Relaxed structures from a DFT study of H on Te's site in free-standing monolayer 2H-MoTe2

They can include metastable forms and reference structures, such as a clean host or a free molecule. Learned potentials proposed many of the starting structures, and made any amorphous part.

A slab (HMo36Te71, charge -2, net moment 1 μB), relaxed in HSE06:
108
Lattice="21.0747 0 0 -10.5374 18.2512 0 0 0 20" pbc="T T F"
Te -0.001 2.025 8.028
Te 3.513 2.025 8.256
Te 7.024 2.034 8.331
Te 14.051 2.033 8.334
Te 17.561 2.025 8.258
Te -1.753 5.063 8.253
Te 1.752 5.063 8.252
Te 5.261 5.063 8.324
Te 15.813 5.062 8.326
Te -3.489 8.099 8.328
Te 0 8.122 8.297
Te 3.489 8.099 8.328
Te 6.961 8.085 8.302
Te 14.113 8.085 8.303
Te -1.754 11.156 8.336
Te 1.755 11.156 8.337
Te -7.029 14.197 8.337
Te -3.511 14.191 8.343
Te 0.001 14.198 8.344
Te 3.512 14.191 8.346
Te 7.028 14.198 8.34
Te 10.537 14.224 8.295
Te -8.778 17.239 8.263
Te -5.25 17.232 8.304
Te -1.75 17.242 8.34
Te 1.751 17.241 8.342
Te 5.25 17.231 8.307
Te 8.777 17.239 8.265
Te 10.538 2.046 8.36
Te 8.779 5.089 8.353
Te 12.296 5.089 8.354
Te 10.537 8.168 8.426
Te -5.265 11.139 8.357
Te 5.265 11.14 8.359
Te 8.78 11.154 8.378
Te 12.294 11.154 8.377
Mo 0 0.125 9.954
Mo -1.65 2.979 9.952
Mo 1.65 2.979 9.951
Mo 3.512 0.006 10.055
Mo 7.019 0.002 10.112
Mo 10.537 0.004 10.131
Mo 14.056 0.002 10.115
Mo 17.562 0.006 10.058
Mo 5.233 3.032 10.091
Mo 15.842 3.032 10.093
Mo 8.76 3.055 10.132
Mo 12.314 3.055 10.133
Mo -3.479 6.048 10.09
Mo 3.479 6.048 10.089
Mo 0 6.071 10.051
Mo 6.998 6.087 10.129
Mo 10.537 6.07 10.144
Mo 14.076 6.087 10.13
Mo -5.234 9.086 10.131
Mo -1.736 9.115 10.109
Mo 1.735 9.115 10.11
Mo 5.234 9.086 10.131
Mo 8.612 9.09 10.145
Mo 12.463 9.09 10.145
Mo -7.007 12.185 10.133
Mo -3.503 12.161 10.128
Mo 0 12.166 10.125
Mo 3.503 12.161 10.13
Mo 7.007 12.185 10.135
Mo 10.538 12.268 10.132
Mo -5.27 15.227 10.112
Mo -1.756 15.213 10.127
Mo 1.756 15.213 10.128
Mo 5.27 15.227 10.116
Mo 8.807 15.244 10.095
Mo 12.267 15.244 10.094
H -0.001 2.03 10.72
Te 3.381 2.03 11.821
Te 17.695 2.031 11.823
Te -1.688 4.949 11.82
Te 1.688 4.948 11.82
Te -8.847 17.353 11.818
Te 8.848 17.353 11.82
Te 6.98 2.032 11.896
Te 10.537 2.043 11.907
Te 14.094 2.033 11.898
Te 5.223 5.042 11.887
Te 15.852 5.043 11.888
Te 8.765 5.082 11.92
Te 12.309 5.083 11.921
Te -3.463 8.062 11.895
Te 0 8.062 11.882
Te 3.463 8.061 11.895
Te 10.537 8.167 11.866
Te -5.26 11.139 11.907
Te -1.75 11.137 11.907
Te 1.749 11.137 11.908
Te 5.26 11.139 11.908
Te 8.781 11.168 11.901
Te 12.295 11.169 11.901
Te -7.047 14.236 11.892
Te -3.524 14.201 11.903
Te -0.001 14.196 11.911
Te 3.523 14.2 11.906
Te 7.048 14.236 11.895
Te 10.538 14.269 11.924
Te -1.767 17.246 11.908
Te 1.766 17.246 11.91
Te -5.301 17.261 11.883
Te 5.301 17.261 11.886
Te 6.945 8.075 11.972
Te 14.129 8.076 11.972

A slab (HMo36Te71, charge +1), relaxed in HSE06:
108
Lattice="21.0747 0 0 -10.5374 18.2512 0 0 0 20" pbc="T T F"
Te 0.004 2.026 8.063
Te 7.022 2.037 8.334
Te 14.061 2.037 8.335
Te 3.491 2.057 8.274
Te 17.592 2.057 8.275
Te -1.767 5.029 8.275
Te 1.774 5.029 8.275
Te 5.277 5.07 8.329
Te 15.806 5.07 8.33
Te -3.515 8.097 8.335
Te 0.004 8.097 8.32
Te 3.523 8.097 8.334
Te -1.756 11.145 8.338
Te 1.764 11.145 8.338
Te -7.034 14.194 8.334
Te -3.515 14.193 8.338
Te 0.004 14.193 8.343
Te 3.523 14.193 8.338
Te 7.043 14.194 8.333
Te 10.541 14.188 8.328
Te -8.817 17.242 8.274
Te -5.275 17.241 8.319
Te -1.755 17.241 8.338
Te 1.764 17.241 8.339
Te 5.284 17.241 8.32
Te 8.826 17.242 8.274
Te 10.542 2.034 8.353
Te 8.787 5.072 8.353
Te 12.296 5.072 8.353
Te 7.034 8.108 8.352
Te 10.542 8.109 8.359
Te 14.049 8.108 8.353
Te -5.271 11.147 8.352
Te 5.28 11.147 8.351
Te 8.789 11.147 8.352
Te 12.295 11.147 8.352
Mo 0.004 0.152 10
Mo -1.619 2.962 10.001
Mo 1.627 2.963 10
Mo 3.45 0.036 10.056
Mo 7.01 0.01 10.115
Mo 10.541 0 10.13
Mo 14.073 0.011 10.116
Mo 17.634 0.036 10.057
Mo 5.23 3.041 10.106
Mo 8.771 3.044 10.136
Mo 12.312 3.044 10.136
Mo 15.852 3.041 10.107
Mo -3.488 6.044 10.107
Mo 0.004 6.004 10.057
Mo 3.496 6.044 10.106
Mo 7.021 6.077 10.136
Mo 10.541 6.081 10.147
Mo 14.062 6.077 10.138
Mo -1.754 9.1 10.116
Mo 1.762 9.1 10.115
Mo 5.27 9.108 10.135
Mo 8.785 9.123 10.146
Mo 12.298 9.123 10.146
Mo 15.813 9.109 10.136
Mo -3.51 12.164 10.129
Mo 0.004 12.155 10.124
Mo 3.519 12.164 10.129
Mo 7.041 12.175 10.134
Mo 10.542 12.174 10.136
Mo 14.043 12.175 10.135
Mo -8.799 15.243 10.106
Mo -5.285 15.217 10.115
Mo -1.761 15.212 10.124
Mo 1.769 15.212 10.124
Mo 5.294 15.217 10.115
Mo 8.808 15.243 10.106
H 0.003 2.025 10.826
Te 3.389 2.034 11.845
Te 17.694 2.034 11.846
Te -1.695 4.952 11.846
Te 1.704 4.952 11.846
Te -8.848 17.341 11.845
Te 8.857 17.341 11.845
Te 6.988 2.029 11.906
Te 10.541 2.027 11.917
Te 14.095 2.029 11.907
Te 5.248 5.053 11.91
Te 8.777 5.064 11.93
Te 12.306 5.064 11.931
Te 15.835 5.053 11.912
Te 0.004 8.038 11.873
Te -3.491 8.073 11.907
Te 3.499 8.072 11.906
Te 7.022 8.104 11.929
Te 10.541 8.11 11.937
Te 14.061 8.104 11.93
Te -1.751 11.133 11.908
Te 1.759 11.133 11.908
Te -5.266 11.151 11.917
Te 5.274 11.15 11.916
Te 8.787 11.16 11.929
Te 12.296 11.161 11.929
Te -7.044 14.227 11.906
Te -3.524 14.204 11.908
Te 0.004 14.193 11.907
Te 3.532 14.203 11.908
Te 7.053 14.226 11.906
Te 10.541 14.222 11.91
Te -1.769 17.243 11.908
Te 1.777 17.243 11.908
Te -5.326 17.27 11.873
Te 5.334 17.27 11.873

A slab (HMo36Te71, charge -1, net moment 2 μB), relaxed in HSE06:
108
Lattice="21.0747 0 0 -10.5374 18.2512 0 0 0 20" pbc="T T F"
Te 0.005 2.025 8.05
Te 3.52 2.025 8.282
Te 17.563 2.026 8.28
Te -1.754 5.071 8.28
Te 1.762 5.07 8.282
Te 5.275 5.068 8.338
Te 15.808 5.069 8.338
Te 0.004 8.129 8.322
Te 10.542 14.191 8.338
Te -8.775 17.232 8.282
Te -5.248 17.225 8.324
Te 5.256 17.225 8.322
Te 8.784 17.232 8.281
Te 7.028 2.027 8.356
Te 10.541 2.027 8.369
Te 14.055 2.027 8.355
Te 8.786 5.068 8.374
Te 12.297 5.068 8.374
Te -3.509 8.108 8.355
Te 3.517 8.107 8.355
Te 7.029 8.109 8.373
Te 10.542 8.109 8.378
Te 14.054 8.11 8.374
Te -5.266 11.151 8.369
Te -1.754 11.156 8.36
Te 1.762 11.156 8.36
Te 5.274 11.15 8.368
Te 8.785 11.151 8.373
Te 12.298 11.151 8.374
Te -7.022 14.193 8.356
Te -3.505 14.189 8.361
Te 0.004 14.193 8.361
Te 3.513 14.189 8.359
Te 7.031 14.194 8.355
Te -1.747 17.234 8.361
Te 1.755 17.234 8.36
Mo 0.004 0.118 9.975
Mo -1.647 2.979 9.973
Mo 1.656 2.979 9.975
Mo 5.243 3.044 10.113
Mo 15.84 3.043 10.112
Mo -3.497 6.054 10.112
Mo 0.004 6.081 10.076
Mo 3.505 6.051 10.113
Mo -1.743 9.118 10.133
Mo 1.751 9.118 10.133
Mo 0.005 12.166 10.147
Mo 3.517 12.165 10.15
Mo -5.264 15.217 10.134
Mo -1.75 15.206 10.148
Mo 1.759 15.206 10.147
Mo 5.272 15.218 10.132
Mo 8.805 15.232 10.112
Mo 12.279 15.231 10.113
Mo -7.021 18.249 10.077
Mo -3.517 18.243 10.134
Mo 3.526 18.244 10.133
Mo 7.029 18.249 10.075
Mo 8.779 3.036 10.153
Mo 12.304 3.036 10.153
Mo 7.016 6.074 10.15
Mo 10.542 6.082 10.163
Mo 14.066 6.074 10.15
Mo -5.259 9.12 10.153
Mo 5.267 9.119 10.152
Mo 8.785 9.123 10.162
Mo 12.297 9.123 10.163
Mo -7.021 12.172 10.153
Mo -3.509 12.165 10.151
Mo 7.029 12.172 10.152
Mo 10.541 12.18 10.15
Mo 0.004 18.249 10.151
H 0.003 2.026 10.741
Te 3.39 2.029 11.841
Te 17.695 2.03 11.839
Te -1.691 4.954 11.839
Te 1.698 4.954 11.84
Te -8.844 17.343 11.84
Te 8.852 17.345 11.84
Te 6.986 2.025 11.914
Te 10.542 2.024 11.938
Te 14.098 2.025 11.914
Te 5.238 5.047 11.919
Te 15.845 5.047 11.917
Te 8.773 5.062 11.94
Te 12.31 5.061 11.94
Te -3.486 8.072 11.914
Te 0.004 8.07 11.905
Te 3.494 8.071 11.913
Te 7.017 8.102 11.94
Te 14.065 8.102 11.94
Te -1.75 11.139 11.929
Te 1.759 11.139 11.928
Te -5.263 11.152 11.938
Te 5.272 11.152 11.937
Te 8.786 11.165 11.94
Te 12.297 11.165 11.94
Te -7.042 14.231 11.915
Te -3.517 14.2 11.929
Te 0.005 14.193 11.935
Te 3.526 14.2 11.928
Te 7.051 14.232 11.913
Te 10.541 14.233 11.918
Te -1.763 17.239 11.929
Te 1.772 17.239 11.929
Te -5.298 17.254 11.906
Te 5.307 17.255 11.905
Te 10.541 8.109 11.95

A slab (HMo36Te71, charge -2, net moment 1 μB), relaxed in HSE06:
108
Lattice="21.0747 0 0 -10.5374 18.2512 0 0 0 20" pbc="T T F"
Te 0.001 2.029 8.025
Te 3.512 2.025 8.261
Te 7.023 2.032 8.339
Te 14.072 2.014 8.33
Te 17.568 2.027 8.253
Te 12.348 5.028 8.304
Te -1.754 5.072 8.254
Te 1.753 5.072 8.261
Te 5.245 5.056 8.295
Te 15.816 5.067 8.325
Te -3.517 8.108 8.332
Te -0.002 8.132 8.304
Te 3.515 8.108 8.34
Te -1.761 11.158 8.34
Te 1.761 11.158 8.344
Te 8.772 11.221 8.304
Te -7.03 14.193 8.331
Te -3.512 14.189 8.34
Te -0.001 14.195 8.345
Te 3.509 14.196 8.34
Te 7.023 14.221 8.33
Te 10.54 14.205 8.325
Te -8.778 17.238 8.254
Te -5.253 17.226 8.303
Te -1.75 17.24 8.344
Te 1.756 17.235 8.34
Te 5.259 17.232 8.299
Te 8.783 17.242 8.253
Te 10.552 2.032 8.36
Te 8.781 5.07 8.38
Te 7.025 8.112 8.38
Te 10.488 8.083 8.431
Te 14.034 8.1 8.354
Te -5.283 11.145 8.359
Te 12.276 11.146 8.354
Te 5.279 11.165 8.36
Mo 0.001 0.122 9.949
Mo -1.649 2.982 9.949
Mo 1.646 2.979 9.951
Mo 17.572 0.006 10.052
Mo 5.224 3.048 10.093
Mo 8.777 3.019 10.136
Mo 12.345 3.032 10.134
Mo 15.853 3.031 10.09
Mo 3.496 6.043 10.093
Mo 6.938 6.034 10.134
Mo 10.654 5.954 10.148
Mo -3.485 6.057 10.09
Mo -0.005 6.081 10.053
Mo 14.061 6.059 10.131
Mo -1.754 9.12 10.112
Mo 1.744 9.117 10.114
Mo 5.247 9.134 10.136
Mo 12.307 9.133 10.145
Mo 15.806 9.102 10.132
Mo 8.727 9.291 10.148
Mo -3.515 12.166 10.13
Mo -0.003 12.165 10.128
Mo 3.513 12.179 10.132
Mo 7.041 12.217 10.134
Mo 10.521 12.19 10.13
Mo 14.029 12.179 10.132
Mo -8.79 15.246 10.09
Mo -5.273 15.214 10.111
Mo -1.759 15.208 10.128
Mo 1.757 15.21 10.128
Mo 5.268 15.233 10.112
Mo 8.795 15.255 10.09
Mo -7.03 18.249 10.053
Mo -3.527 18.245 10.113
Mo 0.011 18.247 10.132
Mo 3.532 18.239 10.112
H 0 2.035 10.719
Te 3.377 2.027 11.816
Te 17.703 2.031 11.82
Te -1.691 4.955 11.819
Te 1.688 4.954 11.817
Te -8.849 17.351 11.819
Te 8.853 17.357 11.82
Te 6.977 2.028 11.892
Te 10.554 2.028 11.911
Te 14.119 2.011 11.898
Te 5.203 5.032 11.925
Te 15.855 5.045 11.888
Te 8.768 5.062 11.903
Te -3.493 8.071 11.895
Te -0.004 8.071 11.882
Te 3.489 8.071 11.892
Te 7.012 8.105 11.903
Te 10.49 8.084 11.867
Te 14.049 8.092 11.921
Te -5.281 11.147 11.906
Te -1.759 11.14 11.908
Te 1.757 11.141 11.906
Te 5.277 11.169 11.911
Te 12.276 11.162 11.921
Te -7.05 14.233 11.894
Te -3.526 14.201 11.907
Te -0.002 14.195 11.911
Te 3.523 14.209 11.91
Te 7.045 14.263 11.898
Te 10.54 14.25 11.887
Te -1.767 17.245 11.905
Te 1.773 17.24 11.91
Te -5.306 17.254 11.881
Te 5.312 17.263 11.885
Te 12.367 5.019 11.975
Te 8.774 11.242 11.974

A slab (HMo36Te71, charge -2, net moment 1 μB), relaxed in HSE06:
108
Lattice="21.0747 0 0 -10.5374 18.2512 0 0 0 20" pbc="T T F"
Te 0.023 2.049 8.092
Te 3.589 2.028 8.177
Te -1.754 5.08 8.216
Te 1.776 5.116 8.204
Te -5.226 17.215 8.246
Te 8.711 17.19 8.178
Te 7.053 2.019 8.309
Te 10.549 2.023 8.318
Te 14.052 2.017 8.295
Te 17.576 1.986 8.287
Te 5.284 5.077 8.291
Te 8.796 5.071 8.319
Te 12.306 5.068 8.338
Te 15.819 5.059 8.301
Te -3.514 8.108 8.324
Te 0 8.13 8.283
Te 3.522 8.135 8.287
Te 7.034 8.12 8.333
Te 10.545 8.117 8.336
Te 14.054 8.114 8.328
Te -5.277 11.159 8.328
Te -1.763 11.154 8.31
Te 1.75 11.157 8.317
Te 5.268 11.153 8.321
Te 8.783 11.159 8.325
Te 12.291 11.168 8.35
Te -7.041 14.221 8.306
Te -3.514 14.188 8.326
Te -0.007 14.184 8.311
Te 3.491 14.174 8.302
Te 7.015 14.188 8.336
Te 10.532 14.209 8.298
Te -1.739 17.224 8.299
Te 1.744 17.221 8.318
Te 5.21 17.196 8.259
Te -8.841 17.316 8.328
Mo 1.802 3.021 9.875
Mo 3.616 0.034 10.022
Mo 20.794 0.108 9.958
Mo -1.648 3.037 9.96
Mo -0.008 6.08 10.03
Mo 3.507 6.102 10.048
Mo 6.994 18.128 10.032
Mo 5.262 3.036 10.054
Mo 8.799 3.043 10.101
Mo 12.311 3.02 10.104
Mo 15.81 3.025 10.068
Mo -3.478 6.045 10.073
Mo 7.034 6.078 10.097
Mo 10.54 6.085 10.117
Mo 14.078 6.083 10.107
Mo -1.744 9.129 10.091
Mo 1.759 9.12 10.083
Mo 5.257 9.128 10.104
Mo 8.792 9.139 10.119
Mo 12.302 9.122 10.122
Mo 15.802 9.127 10.112
Mo -7.017 12.202 10.112
Mo -3.511 12.156 10.108
Mo -0.013 12.164 10.102
Mo 3.507 12.166 10.105
Mo 7.023 12.151 10.111
Mo 10.516 12.197 10.113
Mo -5.278 15.229 10.086
Mo -1.746 15.21 10.1
Mo 1.749 15.184 10.1
Mo 5.219 15.208 10.089
Mo 12.264 15.227 10.074
Mo 8.796 15.255 10.079
Mo -3.496 18.219 10.079
Mo -0.006 18.244 10.1
Mo 3.513 18.241 10.084
H -0.586 1.692 10.863
Te -8.899 17.434 11.702
Te 3.43 2.036 11.81
Te 7.001 2.017 11.85
Te 17.676 1.988 11.754
Te -1.684 4.973 11.831
Te 1.725 4.962 11.765
Te 5.239 5.055 11.844
Te 10.545 2.02 11.888
Te 14.088 2.013 11.878
Te 15.853 5.034 11.869
Te 8.777 5.062 11.894
Te 12.315 5.058 11.884
Te -3.489 8.074 11.865
Te 0.008 8.07 11.853
Te 3.495 8.083 11.874
Te 7.018 8.105 11.884
Te 10.543 8.112 11.906
Te 14.065 8.103 11.904
Te -1.757 11.139 11.893
Te 1.748 11.136 11.878
Te 5.26 11.149 11.895
Te -5.272 11.162 11.897
Te 8.78 11.169 11.908
Te 12.292 11.18 11.886
Te -3.526 14.204 11.872
Te -0.007 14.186 11.891
Te 3.501 14.185 11.895
Te 7.026 14.223 11.853
Te -7.054 14.261 11.879
Te 10.535 14.253 11.885
Te -1.759 17.234 11.888
Te 1.758 17.228 11.873
Te 5.259 17.227 11.876
Te -5.276 17.253 11.874
Te 8.757 17.298 11.891

A slab (HMo36Te71, charge +1), relaxed in rev-vdW-DF2:
108
Lattice="21.2289 0 0 -10.6145 18.3848 0 0 0 20" pbc="T T F"
Te 0 2.043 8.034
Te 3.514 2.073 8.256
Te 7.069 2.054 8.316
Te 10.614 2.051 8.332
Te 14.16 2.054 8.315
Te 17.715 2.073 8.257
Te -1.783 5.071 8.256
Te 1.784 5.071 8.256
Te 5.309 5.108 8.31
Te 8.847 5.111 8.335
Te 12.382 5.111 8.335
Te 15.919 5.108 8.31
Te -3.545 8.159 8.315
Te 0 8.159 8.299
Te 3.544 8.159 8.315
Te 7.081 8.17 8.335
Te 10.615 8.171 8.338
Te 14.148 8.17 8.335
Te -5.314 11.231 8.332
Te -1.773 11.228 8.32
Te 1.773 11.229 8.32
Te 5.314 11.231 8.331
Te 8.849 11.232 8.334
Te 12.38 11.232 8.335
Te -7.089 14.3 8.315
Te -3.546 14.299 8.32
Te 0 14.299 8.322
Te 3.546 14.299 8.32
Te 7.09 14.3 8.315
Te 10.615 14.297 8.309
Te -8.884 17.37 8.256
Te -5.317 17.369 8.3
Te -1.773 17.37 8.32
Te 1.773 17.37 8.321
Te 5.317 17.369 8.299
Te 8.884 17.37 8.256
Mo 0 0.16 10.002
Mo -1.631 2.984 10.002
Mo 1.631 2.984 10.002
Mo 3.474 0.038 10.058
Mo 7.056 0.013 10.12
Mo 10.614 0.004 10.133
Mo 14.174 0.013 10.12
Mo 17.755 0.037 10.058
Mo 5.265 3.064 10.112
Mo 8.832 3.068 10.14
Mo 12.396 3.067 10.14
Mo 15.962 3.064 10.112
Mo -3.517 6.093 10.112
Mo 0 6.054 10.058
Mo 3.518 6.093 10.112
Mo 7.066 6.122 10.142
Mo 14.163 6.123 10.142
Mo -1.769 9.168 10.119
Mo 1.77 9.167 10.119
Mo 5.303 9.18 10.14
Mo 15.925 9.18 10.14
Mo 0 12.248 10.128
Mo -3.542 12.254 10.133
Mo 3.542 12.255 10.133
Mo 7.086 12.266 10.139
Mo 10.614 12.268 10.141
Mo 14.143 12.266 10.139
Mo -5.329 15.332 10.12
Mo -1.777 15.325 10.128
Mo 1.777 15.325 10.128
Mo 5.328 15.333 10.119
Mo -8.865 15.357 10.111
Mo 8.866 15.357 10.111
Mo 10.614 6.13 10.151
Mo 8.847 9.192 10.151
Mo 12.382 9.191 10.151
H 0 2.043 10.825
Te 7.036 2.045 11.934
Te 10.614 2.044 11.945
Te 14.193 2.045 11.934
Te 3.407 2.052 11.87
Te 17.821 2.052 11.869
Te -1.712 4.989 11.87
Te 1.712 4.989 11.869
Te 5.281 5.092 11.939
Te 15.948 5.092 11.939
Te -3.52 8.135 11.934
Te 0 8.098 11.9
Te 3.52 8.135 11.934
Te -5.308 11.235 11.945
Te -1.768 11.216 11.934
Te 1.768 11.216 11.933
Te 5.309 11.235 11.945
Te -7.099 14.333 11.934
Te -3.554 14.31 11.934
Te 0 14.299 11.934
Te 3.554 14.31 11.934
Te 7.099 14.333 11.933
Te 10.615 14.33 11.938
Te -5.371 17.4 11.9
Te -1.786 17.371 11.934
Te 1.786 17.372 11.934
Te 5.37 17.4 11.9
Te -8.919 17.472 11.869
Te 8.919 17.472 11.869
Te 8.837 5.103 11.957
Te 12.392 5.103 11.956
Te 7.069 8.166 11.956
Te 10.614 8.171 11.966
Te 14.16 8.166 11.956
Te 8.847 11.245 11.956
Te 12.382 11.245 11.956

A slab (HMo36Te71, net moment 1 μB), relaxed in rev-vdW-DF2:
108
Lattice="21.2289 0 0 -10.6145 18.3848 0 0 0 20" pbc="T T F"
Te -0.005 2.046 8.028
Te 3.529 2.058 8.247
Te 17.691 2.053 8.24
Te -1.778 5.102 8.24
Te -8.863 17.364 8.247
Te 10.615 2.046 8.336
Te 14.155 2.045 8.319
Te 7.072 2.05 8.323
Te 1.779 5.058 8.294
Te 5.309 5.103 8.322
Te 8.846 5.11 8.343
Te 12.381 5.109 8.339
Te 15.918 5.109 8.302
Te -3.539 8.167 8.319
Te 0.009 8.166 8.303
Te 3.544 8.157 8.333
Te 14.15 8.172 8.339
Te -5.31 11.233 8.336
Te -1.765 11.23 8.328
Te 1.779 11.229 8.338
Te 12.381 11.233 8.343
Te -7.085 14.299 8.323
Te -3.535 14.294 8.322
Te 0.007 14.295 8.331
Te 3.549 14.294 8.338
Te 7.091 14.301 8.333
Te 10.618 14.299 8.322
Te -5.301 17.36 8.297
Te -1.763 17.363 8.322
Te 1.775 17.362 8.328
Te 5.316 17.358 8.303
Te 8.893 17.379 8.294
Te 7.078 8.168 8.356
Te 10.613 8.172 8.351
Te 5.316 11.23 8.353
Te 8.849 11.235 8.356
Mo 0.088 0.172 10.007
Mo 1.663 2.902 10.007
Mo -1.674 3.01 9.962
Mo 3.498 0.023 10.059
Mo 7.068 0.003 10.12
Mo 10.618 -0.001 10.137
Mo 14.173 0.001 10.125
Mo 17.723 0.032 10.07
Mo 5.263 3.051 10.117
Mo 8.837 3.064 10.145
Mo 12.395 3.062 10.141
Mo 15.957 3.066 10.102
Mo -3.522 6.096 10.102
Mo -0.012 6.084 10.07
Mo 3.531 6.093 10.124
Mo 14.164 6.122 10.139
Mo -5.3 9.184 10.141
Mo -1.76 9.174 10.125
Mo 1.768 9.171 10.135
Mo 0.003 12.25 10.14
Mo -7.08 12.264 10.144
Mo -3.536 12.254 10.137
Mo -5.314 15.327 10.12
Mo -1.769 15.321 10.133
Mo 1.776 15.322 10.14
Mo 5.325 15.332 10.135
Mo 8.872 15.344 10.124
Mo -8.856 15.365 10.117
Mo 7.069 6.112 10.154
Mo 10.615 6.127 10.157
Mo 5.301 9.18 10.159
Mo 8.849 9.19 10.165
Mo 12.385 9.192 10.157
Mo 3.544 12.254 10.152
Mo 7.084 12.269 10.159
Mo 10.624 12.271 10.153
H 0 2.042 10.794
Te 1.707 4.956 11.846
Te 8.946 17.492 11.845
Te 3.424 2.02 11.894
Te 7.04 2.038 11.933
Te 10.618 2.04 11.948
Te 14.199 2.045 11.929
Te 17.821 2.062 11.862
Te -1.72 4.985 11.862
Te 5.279 5.078 11.948
Te 15.953 5.089 11.929
Te -3.517 8.13 11.929
Te 0 8.106 11.918
Te -5.303 11.233 11.948
Te -1.766 11.215 11.941
Te 1.767 11.217 11.949
Te -7.09 14.333 11.933
Te -3.547 14.306 11.937
Te 0.001 14.299 11.945
Te 3.553 14.31 11.949
Te 10.625 14.338 11.948
Te -5.352 17.389 11.901
Te -1.779 17.367 11.937
Te 1.788 17.371 11.941
Te 5.364 17.396 11.917
Te -8.883 17.474 11.894
Te 8.841 5.097 11.964
Te 12.398 5.099 11.955
Te 3.517 8.128 11.95
Te 7.07 8.159 11.967
Te 10.62 8.168 11.972
Te 14.166 8.162 11.956
Te 5.31 11.234 11.964
Te 8.853 11.247 11.967
Te 12.39 11.244 11.963
Te 7.103 14.339 11.95

A slab (HMo36Te71, charge -1, net moment 2 μB), relaxed in rev-vdW-DF2:
108
Lattice="21.2289 0 0 -10.6145 18.3848 0 0 0 20" pbc="T T F"
Te 0 2.042 8.029
Te 3.535 2.049 8.257
Te 7.073 2.046 8.329
Te 10.615 2.046 8.345
Te 14.156 2.046 8.329
Te 17.695 2.05 8.257
Te -1.773 5.099 8.257
Te 1.773 5.099 8.257
Te 5.306 5.106 8.316
Te 15.923 5.106 8.316
Te -3.538 8.166 8.329
Te 0 8.179 8.3
Te 3.538 8.166 8.329
Te 7.076 8.17 8.35
Te -5.309 11.234 8.345
Te -1.771 11.238 8.332
Te 1.77 11.238 8.332
Te 5.309 11.234 8.345
Te 8.846 11.236 8.349
Te 12.383 11.236 8.349
Te -7.08 14.302 8.328
Te -3.537 14.297 8.332
Te 0 14.3 8.334
Te 3.537 14.297 8.332
Te 7.08 14.302 8.328
Te 10.615 14.301 8.315
Te -8.853 17.364 8.256
Te -5.299 17.359 8.299
Te -1.766 17.364 8.332
Te 1.766 17.364 8.332
Te 5.3 17.36 8.3
Te 8.854 17.364 8.257
Te 8.845 5.108 8.35
Te 12.384 5.108 8.35
Te 10.614 8.171 8.355
Te 14.153 8.17 8.35
Mo 0.001 0.13 9.978
Mo -1.658 2.998 9.977
Mo 1.658 2.997 9.978
Mo 3.521 0.01 10.07
Mo 10.614 -0.001 10.146
Mo 17.708 0.01 10.07
Mo 5.272 3.062 10.112
Mo 15.957 3.063 10.112
Mo -3.519 6.098 10.112
Mo 0 6.108 10.071
Mo 3.519 6.098 10.112
Mo 7.062 6.121 10.149
Mo 14.167 6.121 10.15
Mo -1.761 9.185 10.129
Mo 1.76 9.185 10.129
Mo -7.078 12.267 10.15
Mo -3.537 12.258 10.145
Mo 0 12.256 10.141
Mo 3.536 12.258 10.145
Mo 7.078 12.267 10.15
Mo 10.614 12.273 10.149
Mo -5.309 15.332 10.128
Mo -1.77 15.322 10.141
Mo 1.77 15.322 10.141
Mo 5.309 15.332 10.128
Mo -8.861 15.352 10.111
Mo 8.862 15.352 10.111
Mo -3.548 18.381 10.129
Mo 3.549 18.382 10.129
Mo 8.836 3.061 10.151
Mo 12.393 3.061 10.151
Mo 10.614 6.128 10.162
Mo -5.299 9.186 10.15
Mo 5.299 9.186 10.15
Mo 8.844 9.193 10.162
Mo 12.384 9.193 10.162
H 0.005 2.033 10.762
Te 3.402 2.046 11.864
Te 7.031 2.04 11.936
Te 14.199 2.04 11.936
Te 17.827 2.046 11.864
Te -1.704 4.985 11.864
Te 1.704 4.985 11.863
Te 5.269 5.085 11.938
Te 15.96 5.085 11.938
Te -3.513 8.132 11.935
Te 0 8.121 11.917
Te 3.512 8.132 11.935
Te -1.766 11.222 11.946
Te 1.766 11.222 11.946
Te -7.097 14.341 11.935
Te -3.548 14.309 11.946
Te 0 14.3 11.949
Te 3.548 14.309 11.946
Te 7.097 14.341 11.935
Te 10.615 14.344 11.937
Te -5.351 17.388 11.917
Te -1.782 17.368 11.946
Te 1.782 17.368 11.947
Te 5.351 17.389 11.917
Te -8.916 17.479 11.863
Te 8.918 17.48 11.862
Te 10.614 2.041 11.956
Te 8.832 5.1 11.962
Te 12.397 5.1 11.962
Te 7.063 8.164 11.961
Te 10.614 8.172 11.971
Te 14.165 8.164 11.961
Te -5.305 11.237 11.955
Te 5.305 11.237 11.955
Te 8.846 11.251 11.961
Te 12.383 11.251 11.961
